Relaxed structures from a DFT study of P on Si's site at the perfect screw dislocation in SiC (F-43m)

They can include metastable forms and reference structures, such as a clean host or a free molecule. Learned potentials proposed many of the starting structures, and made any amorphous part.

The defect in the dipole's cell (C288PSi287, charge +1), relaxed in r2SCAN:
576
Lattice="16.3671 -15.1168 1.5399 15.8743 15.1168 -1.5401 0 0 12.3218" pbc="T T T"
Si 23.154 7.869 -0.748
C 10.641 7.19 -0.565
C 21.361 7.27 -0.591
Si 10.642 5.305 -0.516
Si 12.422 7.83 -0.461
Si 19.551 10.425 -0.459
C 14.235 4.709 -0.38
C 19.58 4.76 -0.439
Si 16.008 5.359 -0.376
C 16 7.245 -0.408
Si 17.778 7.892 -0.438
C 12.419 9.716 -0.431
C 17.77 9.779 -0.397
Si 14.194 10.365 -0.362
Si 14.261 2.823 -0.271
C 14.174 12.251 -0.251
Si 15.937 12.91 -0.22
C 10.924 -0.393 0.05
Si 31.344 0.307 0.019
P 23.103 0.425 -0.034
C 15.88 14.796 -0.026
Si 4.423 0.368 0.069
C 19.782 -2.796 0.312
Si 10.878 -2.281 0.297
C 4.374 2.249 0.299
Si 27.696 2.785 0.325
Si 21.559 -2.171 0.38
C 25.908 2.117 0.416
C 9.129 -2.992 0.524
Si 6.148 2.868 0.505
Si 9.096 -4.819 0.601
C 6.143 4.755 0.584
C 23.402 -5.344 0.67
Si 24.064 5.345 0.694
C 24.065 7.228 0.737
C 7.285 -5.366 0.841
Si 7.938 5.338 0.817
C 7.943 7.229 0.774
Si 25.188 -4.748 0.913
C 22.262 4.775 0.916
Si 9.737 7.827 0.931
C 25.168 -2.816 0.99
Si 22.24 2.926 1.009
Si 20.463 7.906 0.987
C 20.461 9.796 1.035
Si 5.423 -2.137 1.145
C 8.271 -0.463 1.122
C 9.805 2.144 1.076
C 11.552 4.685 1.069
Si 13.33 5.327 1.135
Si 18.681 5.386 1.111
C 13.321 7.214 1.097
C 18.679 7.27 1.084
Si 15.099 7.861 1.133
Si 11.519 10.342 1.095
C 3.65 -2.8 1.202
Si 26.961 -2.253 1.216
C 20.487 2.254 1.214
Si 11.575 2.796 1.179
C 16.908 4.737 1.174
C 15.09 9.747 1.17
Si 16.865 10.397 1.17
C 15.164 2.194 1.306
Si 16.927 2.852 1.281
C 16.837 12.283 1.285
C 26.854 -0.374 1.463
C 18.765 -0.291 1.529
Si 9.948 0.266 1.463
Si 15.225 0.309 1.511
Si 28.663 0.281 1.548
Si 20.487 0.377 1.453
C 13.475 -0.35 1.558
C 5.318 -0.257 1.577
Si 1.753 0.339 1.55
C 15.41 -12.923 1.749
Si 13.52 -2.236 1.748
Si 17.178 -12.267 1.772
C 17.088 -2.831 1.769
Si 18.851 -2.176 1.786
C 28.603 2.162 1.811
Si 3.476 2.875 1.841
C 17.155 -10.379 1.879
Si 13.578 -9.793 1.916
Si 18.931 -9.734 1.941
Si 15.347 -7.257 1.92
C 15.338 -5.37 1.883
Si 17.113 -4.72 1.883
C 11.756 -2.889 1.853
C 11.793 -10.443 1.981
C 13.567 -7.906 1.955
C 18.927 -7.845 1.968
C 20.708 -5.315 2.018
Si 11.765 -4.773 1.958
Si 8.182 -2.25 2.01
Si 9.985 -7.287 2.121
Si 20.709 -7.209 2.066
C 9.986 -5.409 2.121
Si 22.5 -4.703 2.149
C 22.511 -2.792 2.055
Si 6.998 0.444 2.107
C 7.053 2.308 2.098
Si 24.991 2.808 2.096
C 24.98 4.693 2.161
Si 23.157 7.879 2.332
Si 6.378 -4.696 2.444
C 8.858 4.698 2.431
C 26.106 -5.407 2.47
C 6.386 -2.795 2.539
C 23.176 2.302 2.485
Si 8.859 2.804 2.496
Si 21.36 5.394 2.503
C 10.636 7.207 2.517
C 21.364 7.274 2.492
Si 24.308 -2.264 2.582
Si 23.098 0.47 2.556
C 19.582 4.762 2.643
Si 10.644 5.316 2.565
Si 12.42 7.837 2.62
Si 17.777 7.89 2.642
C 12.411 9.724 2.65
Si 19.549 10.419 2.621
C 27.875 -2.888 2.741
C 14.231 4.703 2.701
Si 16.006 5.355 2.705
C 15.999 7.242 2.672
C 17.769 9.776 2.683
Si 14.189 10.369 2.719
Si 2.729 -2.176 2.808
Si 29.642 -2.237 2.845
C 12.481 2.16 2.783
C 17.829 2.227 2.841
Si 14.253 2.816 2.81
Si 19.587 2.883 2.754
C 14.163 12.257 2.831
Si 15.931 12.911 2.862
C 29.594 -0.351 3.037
C 21.444 -0.254 3.01
Si 12.534 0.279 3.046
Si 17.874 0.342 3.04
C 10.732 -0.376 3.135
C 2.63 -0.293 3.058
C 16.132 -0.32 3.077
Si 26.08 0.27 3.131
Si 31.349 0.308 3.082
Si 4.366 0.359 3.142
C 15.866 14.797 3.06
C 18.076 -12.891 3.29
Si 14.506 -12.3 3.323
C 14.423 -2.865 3.304
Si 16.183 -2.207 3.273
C 14.478 -10.412 3.432
Si 16.256 -9.761 3.428
C 18.018 -5.337 3.45
Si 14.441 -4.751 3.415
C 19.774 -2.797 3.392
Si 10.835 -2.252 3.377
C 24.399 -0.465 3.447
C 4.372 2.25 3.38
Si 27.702 2.799 3.416
C 19.828 -10.357 3.489
C 16.246 -7.873 3.461
Si 12.672 -7.284 3.513
Si 18.026 -7.227 3.491
C 12.668 -5.401 3.484
Si 19.797 -4.694 3.513
Si 21.544 -2.147 3.455
C 25.926 2.145 3.517
Si 10.897 -9.806 3.568
Si 21.608 -9.728 3.629
C 10.891 -7.926 3.616
C 21.607 -7.845 3.639
C 9.047 -2.821 3.6
Si 6.136 2.923 3.596
Si 9.066 -4.743 3.678
C 6.139 4.784 3.672
Si 23.399 -7.25 3.799
C 23.405 -5.363 3.751
Si 24.061 5.343 3.774
C 24.064 7.228 3.815
C 7.281 -5.347 3.922
Si 7.941 5.345 3.9
C 7.943 7.233 3.857
Si 25.216 -4.822 3.991
C 22.266 4.753 4.005
Si 9.736 7.829 4.03
C 25.249 -2.991 4.068
Si 22.26 2.876 4.095
C 11.546 4.675 4.149
Si 20.459 7.905 4.068
C 20.454 9.789 4.117
Si 5.424 -2.159 4.223
C 9.786 2.117 4.179
Si 13.327 5.323 4.215
Si 18.68 5.385 4.192
C 13.32 7.212 4.176
C 18.677 7.268 4.165
Si 15.099 7.86 4.212
C 15.09 9.748 4.248
Si 11.517 10.339 4.188
Si 16.867 10.399 4.249
C 3.65 -2.811 4.281
Si 27.001 -2.282 4.297
C 20.492 2.25 4.292
Si 11.565 2.781 4.267
C 16.908 4.736 4.254
C 15.164 2.194 4.384
Si 16.926 2.851 4.361
C 16.84 12.286 4.363
C 27.043 -0.392 4.546
Si 20.535 0.373 4.528
C 13.474 -0.354 4.605
C 5.26 -0.292 4.634
C 18.782 -0.286 4.609
Si 1.75 0.339 4.642
Si 15.221 0.307 4.572
Si 28.741 0.279 4.632
Si 6.98 0.417 4.624
Si 9.902 0.241 4.721
C 15.411 -12.923 4.826
Si 13.515 -2.239 4.816
Si 17.179 -12.268 4.851
C 11.752 -2.895 4.91
C 17.088 -2.83 4.852
Si 18.852 -2.171 4.867
C 28.62 2.162 4.89
Si 3.475 2.875 4.925
C 17.155 -10.381 4.959
Si 13.581 -9.788 4.999
Si 18.931 -9.736 5.021
C 13.57 -7.902 5.038
C 18.924 -7.85 5.048
Si 15.348 -7.255 5.002
C 15.339 -5.368 4.966
Si 11.764 -4.777 5.026
Si 17.113 -4.719 4.965
C 11.8 -10.433 5.066
Si 20.706 -7.217 5.144
C 20.7 -5.328 5.096
C 22.487 -2.822 5.111
C 24.378 -0.47 5.134
Si 9.984 -7.288 5.183
C 9.983 -5.41 5.17
Si 22.487 -4.715 5.221
C 7.043 2.24 5.156
Si 24.963 2.804 5.18
C 24.971 4.694 5.243
Si 8.175 -2.301 5.267
Si 23.154 7.871 5.413
Si 6.368 -4.71 5.533
Si 24.293 -2.302 5.484
C 8.849 4.691 5.51
C 26.102 -5.406 5.583
C 6.368 -2.823 5.641
C 8.265 -0.471 5.608
C 23.163 2.241 5.594
Si 8.839 2.796 5.574
Si 10.642 5.306 5.645
Si 21.358 5.397 5.575
C 10.64 7.191 5.597
C 21.361 7.273 5.569
C 19.581 4.76 5.722
Si 12.422 7.83 5.701
Si 17.779 7.892 5.723
C 12.418 9.716 5.73
Si 19.552 10.424 5.702
C 27.869 -2.894 5.846
Si 19.589 2.878 5.829
C 14.235 4.708 5.781
Si 16.009 5.358 5.785
C 16 7.244 5.753
C 17.77 9.779 5.764
Si 14.193 10.365 5.799
Si 2.734 -2.171 5.888
Si 29.636 -2.239 5.939
C 12.499 2.164 5.864
C 17.827 2.226 5.921
Si 14.262 2.822 5.89
C 14.172 12.251 5.911
Si 15.936 12.91 5.941
Si 26.022 0.245 6.032
C 2.66 -0.287 6.143
C 21.38 -0.29 6.114
Si 12.619 0.279 6.124
Si 17.866 0.34 6.111
Si 23.098 0.419 6.123
C 15.878 14.795 6.136
C 10.925 -0.392 6.211
C 29.589 -0.354 6.151
C 16.114 -0.32 6.155
Si 31.342 0.306 6.182
Si 4.423 0.368 6.23
C 18.074 -12.891 6.373
Si 14.512 -12.295 6.404
C 14.411 -2.861 6.384
Si 16.175 -2.206 6.352
C 14.483 -10.41 6.512
Si 16.258 -9.761 6.508
C 16.247 -7.874 6.541
C 18.016 -5.341 6.531
Si 14.435 -4.748 6.495
C 19.77 -2.81 6.473
Si 10.878 -2.281 6.458
Si 21.541 -2.16 6.529
C 4.374 2.249 6.46
Si 27.69 2.783 6.485
C 19.828 -10.356 6.571
Si 10.89 -9.802 6.649
Si 12.667 -7.28 6.594
Si 18.025 -7.229 6.571
C 12.659 -5.394 6.565
Si 19.794 -4.7 6.593
C 25.905 2.118 6.575
Si 21.607 -9.72 6.72
C 10.882 -7.913 6.696
C 21.608 -7.837 6.723
C 9.129 -2.991 6.685
Si 6.147 2.868 6.666
C 6.143 4.755 6.745
C 23.4 -5.344 6.831
Si 9.096 -4.818 6.762
Si 23.402 -7.24 6.881
Si 24.064 5.348 6.855
C 7.942 7.231 6.935
C 24.066 7.231 6.899
C 7.286 -5.364 7.002
Si 7.938 5.339 6.979
Si 25.184 -4.743 7.075
C 22.26 4.783 7.082
Si 9.736 7.829 7.092
Si 20.464 7.905 7.149
C 25.162 -2.813 7.154
C 9.805 2.144 7.237
Si 22.253 2.927 7.156
C 11.552 4.685 7.23
C 18.68 7.27 7.246
C 20.462 9.795 7.196
Si 5.423 -2.137 7.306
C 8.272 -0.462 7.283
Si 11.575 2.796 7.34
C 16.909 4.737 7.335
Si 13.33 5.327 7.296
Si 18.683 5.385 7.272
C 13.322 7.214 7.258
Si 15.1 7.861 7.294
C 15.09 9.747 7.331
Si 11.518 10.343 7.256
Si 16.865 10.397 7.331
C 3.651 -2.801 7.363
Si 26.954 -2.252 7.378
C 20.492 2.251 7.372
Si 16.928 2.851 7.442
C 16.837 12.283 7.445
C 15.165 2.194 7.468
C 26.841 -0.375 7.625
Si 9.948 0.266 7.624
Si 20.479 0.361 7.604
C 13.476 -0.351 7.72
C 5.318 -0.257 7.738
C 18.75 -0.293 7.694
Si 1.752 0.339 7.712
Si 15.226 0.308 7.672
Si 28.653 0.28 7.71
C 15.41 -12.923 7.91
Si 17.178 -12.267 7.933
C 17.083 -2.834 7.929
Si 13.52 -2.236 7.909
Si 18.845 -2.177 7.944
C 17.155 -10.38 8.04
C 15.336 -5.371 8.044
Si 17.11 -4.722 8.043
C 11.757 -2.889 8.014
C 28.6 2.161 7.971
Si 3.476 2.875 8.003
C 11.793 -10.442 8.142
Si 13.577 -9.794 8.077
Si 18.931 -9.734 8.102
C 13.567 -7.906 8.116
C 18.926 -7.846 8.129
Si 15.347 -7.258 8.08
Si 11.766 -4.773 8.119
Si 20.708 -7.209 8.226
C 20.706 -5.317 8.179
C 22.504 -2.793 8.213
Si 8.182 -2.25 8.171
Si 9.986 -7.285 8.282
C 9.987 -5.408 8.282
Si 22.496 -4.698 8.308
Si 6.998 0.444 8.268
C 7.053 2.308 8.259
Si 24.982 2.806 8.253
C 24.98 4.693 8.322
Si 23.157 7.878 8.494
C 26.104 -5.403 8.633
Si 6.378 -4.696 8.606
Si 23.111 0.445 8.638
C 8.858 4.698 8.592
C 6.387 -2.795 8.7
Si 24.293 -2.247 8.743
C 23.173 2.305 8.652
Si 8.859 2.804 8.657
Si 10.644 5.316 8.725
Si 21.362 5.391 8.664
C 10.636 7.208 8.677
C 21.365 7.272 8.657
C 19.583 4.761 8.804
C 15.999 7.241 8.833
Si 12.42 7.837 8.78
Si 17.777 7.89 8.803
C 12.412 9.724 8.81
C 17.769 9.775 8.844
Si 19.55 10.419 8.782
C 27.873 -2.887 8.903
C 12.481 2.16 8.944
Si 19.591 2.881 8.907
C 14.231 4.703 8.861
Si 16.006 5.355 8.866
Si 14.19 10.369 8.879
Si 2.729 -2.176 8.969
Si 29.64 -2.237 9.006
C 17.831 2.227 9.003
Si 14.254 2.815 8.971
C 14.164 12.257 8.991
Si 15.931 12.911 9.023
C 29.587 -0.351 9.2
C 2.63 -0.293 9.219
C 16.131 -0.321 9.242
C 21.436 -0.256 9.167
Si 12.535 0.279 9.208
Si 17.874 0.341 9.202
Si 31.345 0.307 9.244
C 15.866 14.797 9.219
C 10.733 -0.376 9.296
Si 26.061 0.268 9.296
Si 4.366 0.359 9.303
Si 16.183 -2.207 9.435
C 18.076 -12.891 9.452
Si 14.504 -12.301 9.483
C 14.422 -2.865 9.466
Si 10.836 -2.252 9.538
C 4.372 2.25 9.541
C 14.477 -10.413 9.593
Si 16.256 -9.762 9.589
C 16.246 -7.874 9.622
C 12.668 -5.401 9.645
C 18.017 -5.338 9.611
Si 14.44 -4.751 9.576
C 19.769 -2.8 9.551
Si 21.536 -2.139 9.602
C 24.372 -0.447 9.643
Si 27.702 2.797 9.574
C 19.828 -10.357 9.65
Si 10.896 -9.807 9.728
Si 12.672 -7.285 9.674
Si 18.025 -7.228 9.652
Si 19.795 -4.694 9.672
C 25.925 2.144 9.676
Si 21.608 -9.727 9.79
C 10.891 -7.927 9.776
C 21.608 -7.844 9.8
Si 9.066 -4.744 9.84
C 9.047 -2.821 9.761
Si 6.137 2.923 9.757
C 6.139 4.784 9.833
C 23.405 -5.36 9.911
Si 24.06 5.338 9.932
Si 23.4 -7.248 9.96
C 7.944 7.234 10.018
C 24.063 7.224 9.976
C 7.281 -5.348 10.084
Si 7.941 5.345 10.061
Si 25.215 -4.815 10.153
C 25.245 -2.978 10.232
Si 22.261 2.859 10.233
C 22.267 4.742 10.174
Si 9.737 7.829 10.19
Si 20.459 7.905 10.23
C 9.786 2.117 10.339
C 11.546 4.675 10.31
C 13.32 7.212 10.336
C 18.677 7.268 10.326
C 20.454 9.789 10.278
Si 11.519 10.338 10.348
C 3.65 -2.811 10.441
Si 5.424 -2.159 10.384
Si 11.565 2.781 10.427
C 16.907 4.737 10.415
Si 13.327 5.323 10.376
Si 18.68 5.385 10.352
Si 15.099 7.86 10.373
C 15.09 9.748 10.409
Si 16.867 10.399 10.41
Si 27 -2.282 10.459
C 15.164 2.194 10.545
C 20.494 2.251 10.452
Si 16.926 2.852 10.52
C 16.84 12.286 10.523
C 27.029 -0.393 10.714
Si 15.221 0.307 10.735
Si 20.541 0.379 10.662
C 13.474 -0.354 10.768
C 5.26 -0.292 10.795
C 18.793 -0.285 10.778
Si 1.75 0.339 10.802
Si 28.735 0.278 10.794
Si 6.98 0.417 10.784
Si 9.902 0.241 10.882
C 15.41 -12.923 10.987
Si 17.178 -12.268 11.012
C 17.091 -2.829 11.014
Si 13.515 -2.24 10.978
Si 18.855 -2.17 11.026
C 17.155 -10.381 11.119
C 15.339 -5.368 11.127
Si 17.114 -4.718 11.125
C 11.752 -2.896 11.071
C 28.619 2.162 11.051
Si 3.475 2.875 11.086
C 11.798 -10.434 11.226
Si 13.58 -9.789 11.16
Si 18.931 -9.736 11.182
C 13.569 -7.903 11.199
C 18.925 -7.848 11.209
Si 15.349 -7.255 11.163
Si 11.763 -4.778 11.187
Si 9.983 -7.29 11.343
Si 20.707 -7.216 11.305
C 9.983 -5.412 11.331
C 20.701 -5.325 11.256
C 22.488 -2.818 11.273
C 24.353 -0.447 11.327
C 7.043 2.24 11.317
Si 24.979 2.79 11.33
Si 22.488 -4.715 11.381
Si 8.175 -2.301 11.428
C 24.962 4.679 11.405
C 26.104 -5.405 11.742
Si 6.368 -4.71 11.694
Si 24.29 -2.31 11.653
Si 8.839 2.796 11.735
C 8.849 4.691 11.671
Si 21.357 5.395 11.734
C 6.368 -2.823 11.803
C 8.264 -0.472 11.769
C 23.156 2.187 11.771
C 27.872 -2.894 12.005
Si 2.734 -2.17 12.048
C 12.499 2.164 12.025
Si 19.586 2.88 11.987
Si 29.639 -2.24 12.099
C 17.827 2.226 12.081
Si 26.038 0.254 12.208
C 29.591 -0.354 12.31
C 2.66 -0.287 12.303
C 16.118 -0.319 12.317
C 21.434 -0.26 12.271
Si 12.618 0.279 12.285
Si 17.87 0.342 12.272
C 18.074 -12.891 12.533
C 14.413 -2.861 12.545
Si 16.177 -2.205 12.513
Si 14.512 -12.295 12.564
C 14.482 -10.41 12.673
C 19.828 -10.356 12.732
Si 16.259 -9.76 12.669
C 16.249 -7.873 12.702
Si 18.027 -7.227 12.732
C 12.659 -5.396 12.726
C 18.02 -5.336 12.692
Si 14.436 -4.749 12.656
Si 10.889 -9.808 12.809
Si 12.666 -7.282 12.754
Si 19.8 -4.696 12.754
Si 21.607 -9.72 12.881
C 10.879 -7.918 12.857
C 21.609 -7.836 12.884
Si 23.403 -7.241 13.042
